Relaxed point defects in AcLiMo6Se6S2 (P1)

Each is one defect in a periodic cell, named by the atoms that it adds and removes. Nearby atoms may have rearranged, and its site needn't be the most stable one. Unless it was free, the lattice is the bulk crystal's, which may come from another functional.

One Se vacancy (Ac4Li4Mo24S8Se23), relaxed in r2SCAN+rVV10:
63
Lattice="6.8697 6.7331 6.8692 6.8564 -6.7431 -6.9188 13.6071 0.1996 -13.8078" pbc="T T T"
Mo 22.159 -3.779 -16.909
Se 16.223 -5.843 -15.653
Mo 17.631 -3.652 -15.514
S 18.843 -1.543 -15.548
Se 15.38 -2.476 -14.629
Se 22.202 -2.488 -14.636
Li 17.113 -0.754 -14.158
Li 23.938 -0.755 -14.184
Ac 13.618 0.167 -13.806
Ac 20.472 0.206 -13.799
Mo 16.542 -2.969 -12.126
S 15.339 1.776 -12.086
S 22.243 1.8 -12.136
Se 17.961 -0.723 -11.947
Se 14.481 -1.694 -11.196
Mo 24.345 1.756 -10.958
Mo 17.455 1.752 -10.93
Mo 11.99 -2.79 -10.718
Mo 15.341 -3.904 -9.994
Mo 22.183 2.961 -10.024
Mo 9.813 -1.61 -9.79
Mo 16.687 -1.634 -9.83
Se 12.83 1.829 -9.55
Se 19.678 1.847 -9.601
Se 9.415 -5.96 -8.714
Se 16.222 0.857 -8.731
Mo 10.788 -3.742 -8.57
S 11.966 -1.618 -8.599
Mo 17.603 3.081 -8.613
S 18.805 5.203 -8.622
Se 15.414 -2.584 -7.731
Se 8.52 -2.549 -7.648
Li 10.246 -0.809 -7.213
Li 17.146 -0.84 -7.237
Ac 20.503 0.223 -7.09
Ac 13.684 0.103 -6.922
Se 11.893 2.609 -6.097
Se 18.749 2.637 -6.101
Mo 9.713 -3.05 -5.173
S 8.527 1.636 -5.176
S 15.418 1.667 -5.184
Mo 16.549 3.787 -5.209
Se 11.148 -0.815 -5.03
Se 17.965 6.029 -5.042
Se 14.482 5.048 -4.291
Mo 10.652 1.646 -4.017
Mo 17.529 1.658 -4.016
Mo 5.226 -2.939 -3.844
Mo 11.999 3.921 -3.848
Mo 15.348 2.84 -3.074
Mo 9.85 -1.772 -2.959
Mo 3.072 -1.705 -2.92
Se 12.864 1.713 -2.655
Se 6.001 1.751 -2.602
Se 9.374 0.748 -1.866
Mo 10.795 2.965 -1.708
S 11.985 5.082 -1.721
Se 5.105 2.509 0.804
Se 11.985 2.505 0.775
Mo 9.799 3.703 1.659
Se 11.297 5.927 1.858
Se 7.724 4.969 2.591
Mo 5.192 3.838 3.049
